Relaxed point defects in P2S3SeBr2Zn8 (P-4)

Each is one defect in a periodic cell, named by the atoms that it adds and removes. Nearby atoms may have rearranged, and its site needn't be the most stable one. Unless it was free, the lattice is the bulk crystal's, which may come from another functional.

One P vacancy (Br8P7S12Se4Zn32, charge -2, atomic moments summing to 0.5 μB), relaxed in r2SCAN:
63
Lattice="-11.201 0 0 0 -11.201 0 -5.6005 -5.6005 11.0694" pbc="T T T"
P -11.189 -11.2 0.019
Se -8.415 -8.385 -0.001
Se -2.785 -2.821 0.003
P -11.151 -5.592 0.07
Zn -4.42 -9.732 1.229
Zn -6.756 -7.083 1.237
Zn -6.801 -1.464 1.238
Zn -10.018 -9.734 1.334
Zn -1.072 -7.171 1.324
Zn -4.45 -4.109 1.26
Zn -1.16 -1.483 1.308
Zn -10.107 -4.002 1.365
Br -2.888 -11.252 2.696
Br -8.333 -11.151 2.726
S -5.562 -8.379 2.766
Br -8.417 -5.607 2.787
Br -2.773 -5.597 2.772
S -5.664 -2.813 2.772
S -11.252 -8.548 2.93
S -11.147 -2.618 2.932
Zn -4.431 -12.722 4.285
Zn -6.802 -9.679 4.269
Zn -4.372 -7.086 4.328
Zn -6.86 -4.089 4.348
Zn -10.037 -7.156 4.354
Zn -12.377 -3.994 4.351
Zn -12.399 -9.954 4.754
Zn -10.266 -12.497 5.083
P -5.606 -11.189 5.522
S -8.37 -8.381 5.472
P -11.211 -5.581 5.54
P -5.608 -5.592 5.526
S -2.858 -2.795 5.466
S -2.85 -8.318 5.574
S -8.38 -2.855 5.599
Zn -12.667 -12.037 6.022
Zn -9.527 -10.419 6.1
Zn -7.127 -12.429 6.735
Zn -4.061 -9.975 6.725
Zn -7.094 -6.852 6.734
Zn -4.102 -4.342 6.719
Zn -12.726 -6.795 6.767
Zn -9.677 -4.398 6.78
S -13.909 -11.222 8.159
S -8.416 -11.195 8.247
Br -11.22 -8.425 8.214
Br -11.154 -14.025 8.301
Br -5.575 -13.978 8.304
Br -5.613 -8.416 8.306
S -8.381 -5.654 8.281
S -14.018 -5.543 8.269
Zn -12.673 -10.025 9.72
Zn -7.087 -15.66 9.814
Zn -12.657 -15.591 9.781
Zn -9.715 -12.375 9.767
Zn -15.216 -12.25 9.787
Zn -7.118 -10.141 9.842
Zn -9.742 -6.83 9.772
Zn -15.291 -6.74 9.814
P -11.202 -11.187 11.038
P -11.201 -5.613 11.031
Se -8.37 -13.992 11.064
Se -14.021 -8.421 11.054

One P vacancy (Br8P7S12Se4Zn32, charge -4, atomic moments summing to 0.4 μB), loosely relaxed in r2SCAN:
63
Lattice="-11.201 0 0 0 -11.201 0 -5.6005 -5.6005 11.0694" pbc="T T T"
P -11.201 -11.199 0.025
Se -8.395 -8.374 0.011
P -11.173 -5.593 0.011
Se -2.799 -2.823 0.032
P -5.594 -0.005 0.008
Zn -4.357 -9.74 1.24
Zn -6.826 -1.466 1.242
Zn -10.021 -9.709 1.301
Zn -1.058 -7.156 1.278
Zn -6.773 -7.044 1.268
Zn -4.435 -4.147 1.28
Zn -10.123 -4.035 1.303
Zn -1.184 -1.473 1.314
Br -2.879 -11.273 2.732
Br -8.317 -11.122 2.701
S -5.496 -8.342 2.731
Br -2.77 -5.613 2.75
S -5.706 -2.857 2.749
S -11.271 -8.53 2.819
Br -8.412 -5.584 2.753
S -11.136 -2.665 2.837
Zn -6.703 -9.639 4.23
Zn -4.504 -12.758 4.254
Zn -4.323 -7.076 4.334
Zn -6.859 -4.151 4.348
Zn -10.178 -7.36 4.469
Zn -12.249 -3.868 4.455
Zn -10.339 -12.587 5.308
Zn -12.025 -9.815 5.272
S -8.252 -8.323 5.401
S -2.936 -2.858 5.415
P -5.629 -11.207 5.504
P -5.583 -5.613 5.546
S -14.015 -8.301 5.587
P -11.208 -5.608 5.555
S -8.384 -2.94 5.586
Zn -12.696 -12.147 5.922
Zn -9.651 -10.253 5.89
Zn -7.62 -12.052 6.376
Zn -3.731 -10.274 6.442
Zn -7.055 -6.863 6.77
Zn -12.769 -6.749 6.789
Zn -9.648 -4.464 6.788
Zn -4.137 -4.331 6.767
S -13.87 -11.298 8.235
Br -5.569 -13.986 8.3
S -8.526 -11.073 8.289
Br -5.621 -8.414 8.302
S -8.366 -5.68 8.31
S -14.035 -5.523 8.311
Br -11.108 -14.095 8.368
Br -11.289 -8.314 8.353
Zn -12.656 -15.595 9.824
Zn -7.031 -15.627 9.771
Zn -9.696 -12.356 9.783
Zn -15.249 -12.287 9.776
Zn -7.124 -10.11 9.809
Zn -12.698 -10.036 9.767
Zn -15.361 -6.761 9.783
Zn -9.738 -6.82 9.822
Se -8.351 -14 11.035
P -11.201 -11.196 11.047
Se -14.04 -8.398 11.037

One Zn vacancy (Br8P8S12Se4Zn31, charge -2), relaxed in r2SCAN:
63
Lattice="-11.201 0 0 0 -11.201 0 -5.6005 -5.6005 11.0694" pbc="T T T"
P -5.577 -5.585 0
Se -8.458 -8.436 0.051
P -11.071 -11.015 0.187
Zn -6.782 -7.151 1.135
Zn -1.053 -1.459 1.13
Zn -4.439 -9.714 1.254
Zn -1.03 -7.232 1.256
Zn -10.047 -4.119 1.258
Zn -4.425 -4.107 1.294
Zn -6.803 -1.46 1.301
Br -8.373 -11.254 2.795
Br -2.836 -11.198 2.797
S -11.16 -8.464 2.809
S -5.622 -8.397 2.782
Br -8.406 -5.572 2.782
Br -2.803 -5.584 2.786
S -11.211 -2.799 2.789
S -5.601 -2.796 2.811
Zn -9.957 -12.675 4.274
Zn -4.377 -12.691 4.326
Zn -6.873 -9.734 4.273
Zn -12.392 -9.634 4.305
Zn -10.1 -7.148 4.306
Zn -4.398 -7.122 4.309
Zn -12.425 -4.075 4.323
Zn -6.84 -4.106 4.312
S -2.809 -13.996 5.536
P -11.213 -11.203 5.512
P -5.606 -11.183 5.528
S -8.423 -8.404 5.507
S -2.818 -8.391 5.535
P -5.606 -5.606 5.529
S -8.401 -2.799 5.52
P -11.209 -5.578 5.55
Zn -12.706 -12.416 6.734
Zn -7.092 -12.44 6.731
Zn -9.684 -9.996 6.705
Zn -4.089 -9.971 6.736
Zn -12.755 -6.786 6.736
Zn -7.133 -6.843 6.713
Zn -9.678 -4.365 6.738
Zn -4.105 -4.372 6.756
Br -5.6 -13.991 8.245
S -8.397 -11.207 8.247
Br -11.183 -13.995 8.266
S -13.99 -11.186 8.257
Br -11.204 -8.395 8.255
Br -5.628 -8.419 8.255
S -14.021 -5.588 8.279
S -8.398 -5.61 8.256
Zn -9.686 -12.363 9.819
Zn -7.082 -10.064 9.802
Zn -12.688 -10.034 9.818
Zn -9.71 -6.755 9.809
Zn -7.035 -15.8 9.882
Zn -12.752 -15.593 9.874
Zn -15.231 -12.387 9.854
Zn -15.396 -6.652 9.897
Se -8.389 -14.023 11.045
Se -14.015 -8.391 11.049
P -16.794 -11.23 11.061
Se -8.393 -8.408 11.059
P -11.216 -5.606 11.061

One Zn vacancy (Br8P8S12Se4Zn31, charge -1, atomic moments summing to 0.5 μB), relaxed in r2SCAN:
63
Lattice="-11.201 0 0 0 -11.201 0 -5.6005 -5.6005 11.0694" pbc="T T T"
Se -8.508 -8.497 0.047
Se -2.797 -8.377 0.012
P -11.181 -5.613 0.003
P -5.602 -5.614 0.007
Se -8.384 -2.797 0.014
Se -2.784 -2.79 0.011
Zn -6.828 -7.181 1.151
Zn -4.454 -9.704 1.254
Zn -1.026 -7.18 1.29
Zn -10.044 -4.114 1.281
Zn -4.436 -4.129 1.288
Zn -1.169 -1.469 1.342
Zn -6.782 -1.439 1.332
Br -8.401 -11.242 2.767
Br -2.808 -11.204 2.793
S -11.165 -8.51 2.768
S -5.627 -8.4 2.783
Br -8.405 -5.581 2.777
Br -2.799 -5.582 2.786
S -11.195 -2.792 2.826
S -5.595 -2.806 2.811
Zn -9.929 -12.655 4.3
Zn -4.386 -12.714 4.339
Zn -6.875 -9.736 4.272
Zn -12.375 -9.615 4.336
Zn -10.085 -7.188 4.274
Zn -4.398 -7.123 4.306
Zn -12.43 -4.09 4.341
Zn -6.843 -4.103 4.316
S -14.002 -13.993 5.541
S -8.399 -13.999 5.532
P -11.204 -11.194 5.529
P -5.601 -11.183 5.527
S -8.413 -8.403 5.508
S -2.816 -8.387 5.535
P -11.187 -5.606 5.521
P -5.608 -5.607 5.523
Zn -12.701 -12.409 6.742
Zn -7.107 -12.418 6.728
Zn -9.681 -9.976 6.721
Zn -4.084 -9.97 6.735
Zn -12.726 -6.8 6.72
Zn -7.133 -6.834 6.71
Zn -9.687 -4.373 6.728
Zn -4.097 -4.38 6.728
Br -11.17 -13.99 8.266
Br -5.611 -13.994 8.259
S -13.998 -11.19 8.263
S -8.386 -11.181 8.261
Br -11.201 -8.388 8.276
Br -5.593 -8.384 8.288
S -13.98 -5.565 8.256
S -8.397 -5.597 8.259
Zn -7.111 -15.569 9.776
Zn -9.695 -12.343 9.8
Zn -12.679 -10.038 9.804
Zn -7.071 -10.046 9.824
Zn -15.226 -6.737 9.815
Zn -9.702 -6.746 9.818
Zn -12.715 -15.568 9.857
Zn -15.216 -12.378 9.881
P -5.68 -5.677 10.971
P -11.211 -5.601 11.062

One interstitial Br atom (Br9P8S12Se4Zn32, charge +1), loosely relaxed in r2SCAN:
65
Lattice="-11.201 0 0 0 -11.201 0 -5.6005 -5.6005 11.0694" pbc="T T T"
Se -2.797 -8.405 0.004
P -11.174 -5.622 0.021
P -0.049 -11.187 0.086
P -5.574 -5.721 0.058
Se -2.718 -2.819 0.058
Zn -4.422 -9.748 1.236
Zn -6.731 -7.233 1.237
Zn -4.416 -4.149 1.224
Zn -6.74 -1.505 1.223
Zn -10.022 -9.713 1.289
Zn -1.156 -7.108 1.259
Zn -10.045 -4.095 1.255
Zn -1.166 -1.484 1.354
Br -8.258 -5.568 2.645
S -5.537 -2.788 2.741
Br -8.381 -11.19 2.75
Br -2.782 -11.175 2.816
S -5.621 -8.494 2.789
S -11.17 -8.368 2.821
Br -2.761 -5.611 2.837
S -11.143 -2.778 2.827
Zn -9.744 -7.079 4.106
Zn -4.484 -7.114 4.227
Zn -4.359 -12.697 4.279
Zn -9.926 -12.643 4.308
Zn -6.841 -9.718 4.347
Zn -6.748 -4.054 4.251
Zn -12.512 -3.982 4.29
Zn -12.331 -9.68 4.352
P -10.779 -5.253 5.139
S -8.237 -13.858 5.423
S -2.96 -8.524 5.402
P -5.582 -11.221 5.502
S -8.394 -8.395 5.523
P -5.617 -5.599 5.491
S -2.818 -13.984 5.55
P -11.161 -11.194 5.569
Zn -12.687 -12.419 6.749
Zn -7.114 -6.814 6.722
Zn -4.232 -4.259 6.716
Zn -9.4 -4.162 6.663
Zn -7.026 -12.394 6.768
Zn -4.128 -10.073 6.779
Zn -9.645 -9.996 6.796
Br -11.298 -6.678 6.809
Zn -13.696 -6.994 6.896
Br -11.163 -14.071 8.193
S -8.374 -5.564 8.238
Br -5.633 -13.988 8.302
S -13.99 -11.228 8.277
S -8.329 -11.249 8.273
Br -5.596 -8.411 8.269
S -14.257 -5.458 8.367
Br -10.913 -8.863 8.729
Zn -12.645 -15.671 9.781
Zn -7.096 -15.653 9.833
Zn -15.292 -12.374 9.823
Zn -9.685 -12.371 9.782
Zn -7.073 -10.075 9.835
Zn -9.622 -6.807 9.823
Zn -12.731 -10.186 9.931
Zn -15.421 -6.799 9.914
Se -13.999 -14.053 11.031
P -11.16 -5.641 11.02
Se -14.001 -8.412 11.052

One interstitial Br atom (Br9P8S12Se4Zn32, charge -1), loosely relaxed in r2SCAN:
65
Lattice="-11.201 0 0 0 -11.201 0 -5.6005 -5.6005 11.0694" pbc="T T T"
P -5.644 -11.208 0.045
P -11.159 -11.185 0.062
Zn -1.393 -6.939 1.118
Zn -10.281 -9.439 1.211
Zn -4.4 -4.169 1.198
Zn -6.68 -1.691 1.192
Zn -4.48 -9.713 1.314
Zn -6.786 -7.116 1.257
Zn -10.048 -4.099 1.25
Zn -1.153 -1.499 1.283
S -11.651 -8.212 2.717
Br -8.313 -12.101 2.773
Br -2.824 -11.238 2.776
S -5.482 -8.3 2.843
Br -8.376 -5.491 2.765
Br -2.848 -5.526 2.794
S -11.279 -2.871 2.812
S -5.487 -2.916 2.79
Br -8.722 -9.111 3.075
Zn -4.393 -12.726 4.297
Zn -12.468 -9.668 4.289
Zn -9.938 -7.24 4.314
Zn -6.822 -4.075 4.346
Zn -10.01 -12.817 4.351
Zn -4.331 -7.047 4.398
Zn -12.424 -4.16 4.355
Zn -6.767 -9.475 4.526
S -13.962 -13.974 5.512
P -5.632 -11.203 5.499
P -11.147 -11.146 5.462
P -11.161 -5.683 5.522
S -14.014 -8.404 5.574
P -5.572 -5.545 5.592
S -8.42 -2.877 5.621
S -8.284 -8.264 5.982
Zn -12.663 -12.377 6.663
Zn -7.141 -12.433 6.709
Zn -4.115 -9.988 6.71
Zn -4.032 -4.321 6.735
Zn -9.659 -9.959 6.761
Zn -12.692 -6.851 6.758
Zn -9.688 -4.45 6.768
Zn -6.988 -6.683 6.97
Br -11.235 -14.018 8.212
S -13.997 -11.207 8.171
Br -5.615 -13.993 8.263
S -8.407 -11.233 8.263
Br -11.21 -8.403 8.307
Br -5.505 -8.376 8.335
S -13.98 -5.587 8.253
S -8.397 -5.516 8.377
Zn -9.781 -12.396 9.718
Zn -15.359 -12.293 9.695
Zn -12.686 -10.105 9.72
Zn -7.098 -10.005 9.743
Zn -12.718 -15.635 9.829
Zn -9.717 -6.706 9.849
Zn -7.061 -15.611 9.89
Zn -15.245 -6.714 9.855
Se -14.05 -13.912 10.906
Se -8.506 -14.009 11.002
P -11.216 -11.236 11.028
P -5.625 -11.16 11.015
Se -13.989 -8.491 10.952
Se -8.396 -8.383 11.033

One interstitial S atom (Br8P8S13Se4Zn32, charge -2), relaxed in r2SCAN:
65
Lattice="-11.201 0 0 0 -11.201 0 -5.6005 -5.6005 11.0694" pbc="T T T"
P -11.186 -5.592 0.005
Se -2.797 -2.794 0.005
P -11.075 -11.093 0.092
P -5.714 -5.71 0.095
Zn -4.348 -9.756 1.222
Zn -1.253 -7.049 1.226
Zn -4.467 -4.17 1.245
Zn -6.746 -1.574 1.246
Zn -1.115 -1.435 1.242
Zn -10.054 -4.037 1.257
Zn -9.916 -9.491 1.355
Zn -6.879 -7.319 1.354
Br -8.389 -11.708 2.781
Br -2.793 -11.292 2.782
S -11.581 -8.397 2.805
S -8.398 -8.405 2.767
S -5.21 -8.401 2.803
Br -2.799 -5.509 2.788
Br -8.403 -5.093 2.787
S -11.285 -2.796 2.809
S -5.513 -2.806 2.804
Zn -6.925 -9.499 4.218
Zn -9.87 -7.313 4.23
Zn -9.987 -12.785 4.344
Zn -6.807 -4.018 4.348
Zn -4.416 -12.662 4.354
Zn -12.5 -9.74 4.37
Zn -4.286 -7.066 4.374
Zn -12.393 -4.139 4.358
P -11.08 -5.695 5.443
P -11.184 -11.214 5.537
P -5.714 -11.101 5.451
P -5.614 -5.595 5.537
S -2.804 -2.802 5.526
S -8.396 -14 5.617
S -13.993 -8.402 5.602
S -8.397 -8.407 5.939
Zn -12.732 -12.416 6.713
Zn -7.161 -12.345 6.726
Zn -4.18 -9.937 6.691
Zn -12.607 -6.86 6.686
Zn -9.631 -4.455 6.718
Zn -4.07 -4.39 6.712
Zn -9.728 -10.018 6.851
Zn -7.071 -6.793 6.852
Br -11.153 -14.032 8.177
Br -5.638 -13.967 8.178
S -14.035 -11.138 8.168
S -13.961 -5.664 8.164
S -8.353 -5.551 8.348
S -8.435 -11.241 8.352
Br -11.235 -8.436 8.357
Br -5.565 -8.374 8.356
Zn -12.632 -15.697 9.664
Zn -15.368 -12.298 9.67
Zn -6.979 -15.613 9.835
Zn -9.807 -12.386 9.84
Zn -12.731 -10.125 9.823
Zn -7.098 -10.044 9.829
Zn -15.256 -6.674 9.823
Zn -9.692 -6.743 9.822
Se -14.002 -14 10.608
Se -8.398 -14.005 10.977
Se -14.003 -8.405 10.974
P -11.216 -5.612 11.068

One interstitial S atom (Br8P8S13Se4Zn32, charge -1, atomic moments summing to 0.7 μB), relaxed in r2SCAN:
65
Lattice="-11.201 0 0 0 -11.201 0 -5.6005 -5.6005 11.0694" pbc="T T T"
P -11.203 -5.58 0.025
Se -2.802 -2.799 0.001
P -5.595 -0.022 0.026
P -11.114 -11.132 0.069
P -5.674 -5.677 0.063
Zn -4.327 -9.755 1.226
Zn -1.269 -7.048 1.225
Zn -6.749 -1.579 1.25
Zn -1.143 -1.454 1.248
Zn -4.454 -4.153 1.254
Zn -10.055 -4.032 1.262
Zn -10.03 -9.588 1.407
Zn -6.778 -7.228 1.388
S -8.397 -8.418 2.696
Br -8.395 -11.686 2.783
Br -2.793 -11.274 2.787
S -11.592 -8.406 2.817
S -5.212 -8.387 2.81
Br -2.8 -5.525 2.792
Br -8.395 -5.133 2.789
S -11.281 -2.794 2.809
S -5.522 -2.806 2.806
Zn -6.852 -9.562 4.164
Zn -9.952 -7.243 4.17
Zn -9.992 -12.791 4.348
Zn -4.395 -12.68 4.346
Zn -12.533 -9.743 4.401
Zn -4.269 -7.06 4.402
Zn -12.402 -4.128 4.352
Zn -6.803 -4.01 4.353
P -11.194 -11.221 5.529
P -5.681 -11.125 5.455
P -11.112 -5.676 5.46
P -5.597 -5.577 5.534
S -2.799 -2.805 5.525
S -8.397 -14.001 5.62
S -13.999 -8.399 5.644
S -8.4 -8.396 5.731
Zn -12.727 -12.43 6.716
Zn -7.151 -12.35 6.72
Zn -4.171 -9.96 6.721
Zn -12.625 -6.837 6.726
Zn -9.637 -4.451 6.719
Zn -4.07 -4.371 6.728
Zn -9.717 -10.002 6.78
Zn -7.074 -6.797 6.78
Br -11.182 -14.032 8.216
Br -5.608 -13.964 8.217
S -14.035 -11.187 8.203
S -13.959 -5.612 8.211
S -8.427 -11.2 8.311
Br -11.198 -8.433 8.32
Br -5.595 -8.37 8.323
S -8.359 -5.593 8.311
Zn -12.612 -15.694 9.729
Zn -15.378 -12.299 9.731
Zn -6.997 -15.635 9.808
Zn -9.775 -12.367 9.811
Zn -12.725 -10.117 9.809
Zn -7.095 -10.035 9.82
Zn -9.693 -6.75 9.818
Zn -15.256 -6.684 9.823
Se -14.006 -14.004 10.778
Se -8.393 -14.008 10.958
Se -14.001 -8.41 10.973

One interstitial Se atom (Br8P8S12Se5Zn32, charge -2), loosely relaxed in r2SCAN:
65
Lattice="-11.201 0 0 0 -11.201 0 -5.6005 -5.6005 11.0694" pbc="T T T"
P -11.182 -5.589 0.004
P -11.097 -11.116 0.076
P -5.693 -5.692 0.075
Zn -4.339 -9.764 1.219
Zn -1.263 -7.04 1.217
Zn -4.455 -4.166 1.25
Zn -6.744 -1.577 1.245
Zn -1.138 -1.44 1.245
Zn -9.971 -9.5 1.296
Zn -6.82 -7.305 1.306
Zn -10.055 -4.03 1.256
Br -8.387 -11.752 2.784
Br -2.795 -11.3 2.784
S -11.626 -8.4 2.799
Se -8.399 -8.406 2.766
S -5.169 -8.403 2.806
Br -2.796 -5.498 2.791
Br -8.401 -5.047 2.79
S -11.296 -2.794 2.806
S -5.503 -2.806 2.802
Zn -9.992 -12.79 4.344
Zn -4.398 -12.672 4.348
Zn -6.871 -9.517 4.273
Zn -9.934 -7.298 4.274
Zn -12.515 -9.745 4.374
Zn -4.277 -7.058 4.382
Zn -12.398 -4.134 4.356
Zn -6.801 -4.007 4.351
P -11.184 -11.213 5.534
P -5.685 -11.122 5.468
P -11.107 -5.682 5.47
P -5.614 -5.592 5.538
S -2.8 -2.803 5.532
S -8.396 -13.999 5.622
S -13.995 -8.402 5.614
S -8.402 -8.405 5.975
Zn -12.726 -12.415 6.715
Zn -7.158 -12.351 6.725
Zn -4.171 -9.935 6.707
Zn -12.621 -6.866 6.71
Zn -9.632 -4.447 6.719
Zn -4.074 -4.386 6.715
Zn -9.729 -10.025 6.858
Zn -7.071 -6.788 6.854
Br -11.146 -14.025 8.179
Br -5.649 -13.974 8.18
S -14.026 -11.137 8.17
S -13.973 -5.663 8.168
S -8.425 -11.247 8.349
S -8.361 -5.547 8.343
Br -11.236 -8.431 8.358
Br -5.561 -8.378 8.356
Zn -12.629 -15.704 9.659
Zn -15.37 -12.293 9.663
Zn -6.989 -15.616 9.828
Zn -9.795 -12.39 9.833
Zn -12.726 -10.117 9.813
Zn -7.093 -10.044 9.825
Zn -15.261 -6.681 9.816
Zn -9.692 -6.741 9.82
Se -14 -13.999 10.565
Se -8.397 -14.008 10.97
Se -14.002 -8.404 10.965
Se -8.4 -8.398 11.065
P -11.215 -5.614 11.068

One interstitial Se atom (Br8P8S12Se5Zn32, charge -1, atomic moments summing to 0.7 μB), relaxed in r2SCAN:
65
Lattice="-11.201 0 0 0 -11.201 0 -5.6005 -5.6005 11.0694" pbc="T T T"
P -11.14 -11.149 0.045
P -5.649 -5.657 0.043
P -11.2 -5.576 0.026
P -5.594 -0.023 0.026
Zn -4.306 -9.769 1.217
Zn -1.288 -7.03 1.214
Zn -1.158 -1.458 1.248
Zn -4.444 -4.142 1.253
Zn -10.053 -4.027 1.266
Zn -6.745 -1.582 1.25
Zn -10.107 -9.593 1.37
Zn -6.704 -7.217 1.355
Se -8.398 -8.423 2.699
Br -8.395 -11.737 2.788
Br -2.793 -11.287 2.792
S -11.638 -8.395 2.815
S -5.162 -8.39 2.807
Br -2.805 -5.514 2.793
Br -8.398 -5.088 2.799
S -11.292 -2.791 2.806
S -5.513 -2.807 2.806
Zn -6.778 -9.578 4.203
Zn -10.017 -7.232 4.22
Zn -4.385 -12.692 4.346
Zn -12.416 -4.116 4.344
Zn -9.996 -12.8 4.351
Zn -12.541 -9.75 4.403
Zn -4.258 -7.053 4.41
Zn -6.801 -4.003 4.358
P -11.193 -11.221 5.529
P -5.657 -11.148 5.475
P -11.139 -5.652 5.479
P -5.597 -5.576 5.536
S -13.998 -2.804 5.535
S -8.4 -14.002 5.63
S -13.999 -8.404 5.652
S -8.399 -8.399 5.756
Zn -12.72 -12.429 6.721
Zn -7.15 -12.359 6.72
Zn -4.157 -9.966 6.734
Zn -12.635 -6.841 6.735
Zn -9.647 -4.439 6.725
Zn -4.074 -4.369 6.733
Zn -9.718 -10.004 6.784
Zn -7.076 -6.794 6.783
Br -11.18 -14.027 8.222
Br -5.613 -13.968 8.22
S -14.027 -11.19 8.208
S -13.966 -5.615 8.213
S -8.415 -11.199 8.303
Br -11.202 -8.426 8.32
Br -5.589 -8.377 8.321
S -8.372 -5.593 8.302
Zn -12.614 -15.7 9.728
Zn -15.374 -12.295 9.736
Zn -7.012 -15.634 9.786
Zn -9.766 -12.364 9.79
Zn -12.72 -10.112 9.801
Zn -7.09 -10.035 9.816
Zn -9.695 -6.75 9.817
Zn -15.259 -6.691 9.818
Se -14.001 -14.004 10.753
Se -8.394 -14.005 10.942
Se -13.998 -8.412 10.965
Se -8.402 -8.4 11.061

One interstitial P atom (Br8P9S12Se4Zn32, charge +1), loosely relaxed in r2SCAN:
65
Lattice="-11.201 0 0 0 -11.201 0 -5.6005 -5.6005 11.0694" pbc="T T T"
Se -2.823 -8.407 0.022
P -5.628 -5.566 0.028
Se -8.423 -8.422 0.091
P -11.215 -5.636 0.064
Se -2.812 -2.809 0.055
Se -8.51 -2.747 0.126
P -5.681 -0.051 0.079
P -11.212 -11.16 0.317
Zn -4.521 -9.689 1.255
Zn -6.752 -7.093 1.285
Zn -1.222 -7.091 1.32
Zn -4.421 -4.152 1.332
Zn -10.121 -4.159 1.371
Zn -6.696 -1.568 1.432
Zn -1.254 -1.556 1.41
Zn -10.036 -9.57 1.491
Br -2.812 -11.146 2.782
Br -8.292 -5.553 2.823
Br -8.38 -11.191 2.875
S -5.582 -8.36 2.851
S -11.268 -8.309 2.927
Br -2.812 -5.604 2.88
S -5.587 -2.926 2.929
S -11.17 -2.784 2.877
Zn -4.371 -12.664 4.263
Zn -9.876 -7.052 4.293
Zn -9.921 -12.716 4.411
Zn -12.4 -9.707 4.399
Zn -6.79 -9.67 4.365
Zn -4.34 -7.144 4.4
Zn -12.361 -4.073 4.405
Zn -6.801 -4.138 4.532
S -13.91 -13.823 5.417
P -5.591 -11.228 5.521
S -8.404 -8.397 5.519
P -11.034 -5.555 5.512
S -8.36 -14.015 5.631
P -11.157 -11.195 5.582
S -13.978 -8.427 5.603
P -5.5 -5.68 5.776
Zn -12.542 -6.856 6.59
Zn -3.983 -4.079 6.593
Zn -4.045 -10.082 6.727
Zn -12.615 -12.407 6.849
Zn -7.099 -12.394 6.78
Zn -9.656 -9.966 6.773
Zn -7.236 -6.867 6.796
Zn -9.694 -4.313 6.89
S -13.606 -5.224 7.838
Zn -4.414 -6.417 8.014
Br -5.768 -8.641 8.156
Br -11.156 -13.97 8.336
Br -5.561 -14.029 8.325
S -14.001 -11.218 8.326
S -8.407 -11.208 8.306
Br -11.215 -8.385 8.308
S -8.385 -5.616 8.373
Zn -9.79 -12.373 9.772
Zn -12.706 -9.994 9.807
Zn -7.061 -15.678 9.908
Zn -15.301 -12.379 9.882
Zn -7.145 -10.108 9.902
Zn -9.765 -6.761 9.882
Zn -13.215 -16.131 10.159
P -15.133 -6.39 10.317

One interstitial P atom (Br8P9S12Se4Zn32, charge +3), loosely relaxed in r2SCAN:
65
Lattice="-11.201 0 0 0 -11.201 0 -5.6005 -5.6005 11.0694" pbc="T T T"
Se -2.815 -8.412 0.005
P -5.612 -5.634 0.007
P -0.024 -5.598 0.04
Se -2.851 -2.802 0.031
P -5.687 -11.097 0.107
Se -8.287 -8.557 0.106
P -7.831 -10.768 0.351
Zn -6.549 -1.93 1.12
Zn -1.246 -7.049 1.291
Zn -4.389 -4.229 1.307
Zn -10.016 -4.148 1.31
Zn -1.186 -1.505 1.286
Zn -10.422 -9.663 1.362
Zn -4.365 -9.62 1.402
Zn -6.668 -7.066 1.393
Br -2.826 -11.189 2.766
Br -8.408 -11.095 2.788
Br -8.389 -5.627 2.781
Br -2.822 -5.625 2.818
S -5.515 -2.881 2.844
S -11.217 -2.826 2.786
S -5.583 -8.394 2.896
S -11.294 -8.29 2.88
Zn -4.373 -12.69 4.346
Zn -12.438 -4.108 4.306
Zn -6.844 -4.118 4.34
Zn -10.08 -12.829 4.399
Zn -12.461 -9.671 4.357
Zn -9.946 -7.088 4.383
Zn -4.381 -7.105 4.427
Zn -6.805 -9.628 4.452
P -11.186 -11.178 5.503
P -11.208 -5.585 5.531
S -8.4 -2.807 5.51
S -2.803 -2.805 5.492
P -5.619 -11.22 5.554
S -8.409 -8.378 5.581
S -2.826 -8.428 5.567
P -5.643 -5.603 5.589
Zn -12.763 -12.397 6.617
Zn -7.152 -12.423 6.733
Zn -9.66 -9.997 6.731
Zn -12.718 -6.852 6.664
Zn -9.644 -4.404 6.674
Zn -4.104 -4.336 6.677
Zn -4.135 -9.968 6.756
Zn -7.127 -6.834 6.82
Br -11.115 -13.912 8.192
S -14.009 -11.253 8.224
S -14.004 -5.597 8.183
Br -5.629 -14.026 8.28
S -8.39 -11.186 8.277
Br -11.248 -8.414 8.285
Br -5.587 -8.382 8.321
S -8.497 -5.608 8.315
Zn -12.416 -15.577 9.243
Zn -15.586 -12.22 9.545
Zn -9.759 -6.945 9.701
Zn -7.148 -15.662 9.811
Zn -12.707 -10.15 9.774
Zn -7.072 -9.998 9.783
Zn -9.646 -12.305 9.852
Zn -15.236 -6.694 9.86
Se -13.996 -8.48 11.016
P -5.65 -5.624 11.052
